Relaxed point defects in Ba4Sc2Zr2O11 (P4/mmm)

Each is one defect in a periodic cell, named by the atoms that it adds and removes. Nearby atoms may have rearranged, and its site needn't be the most stable one. Unless it was free, the lattice is the bulk crystal's, which may come from another functional.

One interstitial He atom (Ba20HeO55Sc10Zr10), relaxed in r2SCAN with the lattice free:
96
Lattice="8.3554 -4.1777 0 12.533 4.1777 0 16.7107 -8.3554 16.6608" pbc="T T T"
O 10.443 -4.181 1.837
O 8.355 -2.089 1.837
O 12.534 -2.094 1.837
O 16.714 -2.094 1.809
O 6.267 -0.003 1.798
O 10.447 -0.002 1.837
O 14.62 -0.005 1.809
O 18.803 0 1.809
O 12.534 2.086 1.798
O 16.709 2.089 1.809
Sc 6.268 -2.091 2.149
Sc 14.622 -2.092 2.149
Sc 18.801 -2.092 2.149
Sc 14.622 2.087 2.149
Sc 10.445 -2.092 2.183
Ba 12.534 -4.183 4.024
Ba 16.711 -4.178 4.024
Ba 12.536 -0.003 4.024
Ba 16.711 -0.003 4.024
Ba 20.886 -0.003 4.024
O 6.26 -2.087 4.107
O 10.445 -2.092 4.128
O 14.63 -2.096 4.107
O 18.805 -2.084 4.107
O 22.973 -2.099 4.107
Zr 14.622 -6.269 6.218
O 16.71 -6.269 6.21
O 10.445 -4.182 6.21
O 14.623 -4.18 6.209
O 18.8 -4.179 6.21
O 22.978 -4.182 6.205
Zr 10.445 -2.092 6.226
O 12.535 -2.092 6.21
Zr 14.623 -2.092 6.218
O 16.713 -2.091 6.205
Zr 18.8 -2.091 6.218
O 20.889 -2.092 6.209
Zr 22.978 -2.092 6.218
O 25.065 -2.092 6.205
O 18.8 -0.001 6.205
O 14.617 -6.27 8.322
O 18.8 -6.269 8.322
Ba 12.536 -4.183 8.322
Ba 16.709 -4.178 8.322
Ba 20.892 -4.178 8.322
Ba 25.067 -4.18 8.322
O 14.628 -2.091 8.322
O 18.8 -2.086 8.322
O 22.978 -2.097 8.322
Ba 20.886 -0.005 8.322
O 18.8 -8.36 10.434
Zr 14.622 -6.269 10.425
O 16.71 -6.269 10.434
Zr 18.8 -6.269 10.418
O 20.891 -6.269 10.434
Zr 22.978 -6.269 10.425
O 25.068 -6.269 10.439
Zr 27.156 -6.269 10.425
O 14.623 -4.18 10.435
O 18.8 -4.179 10.434
O 22.978 -4.182 10.439
O 27.155 -4.179 10.439
O 20.889 -2.092 10.435
Zr 22.978 -2.092 10.425
O 25.065 -2.092 10.439
O 14.615 -6.265 12.537
O 18.8 -6.269 12.515
O 22.985 -6.274 12.537
O 27.16 -6.262 12.537
O 31.329 -6.277 12.537
Ba 20.889 -8.361 12.62
Ba 25.067 -8.355 12.62
Ba 20.892 -4.18 12.62
Ba 25.067 -4.18 12.62
Ba 29.242 -4.181 12.62
Sc 22.979 -10.446 14.494
Sc 18.8 -6.269 14.46
Sc 22.977 -6.27 14.494
Sc 27.156 -6.27 14.494
Sc 31.333 -6.268 14.494
O 25.066 -10.445 14.806
O 18.798 -8.359 14.806
O 22.978 -8.358 14.845
O 27.158 -8.357 14.806
O 31.331 -8.361 14.835
O 20.89 -6.272 14.806
O 25.069 -6.272 14.835
O 29.244 -6.269 14.845
O 33.419 -6.267 14.835
O 27.158 -4.178 14.835
He 27.156 -10.447 16.652
Ba 20.89 -8.361 16.652
Ba 25.066 -8.356 16.652
Ba 29.247 -8.357 16.652
Ba 33.422 -8.358 16.652
Ba 29.242 -4.181 16.652
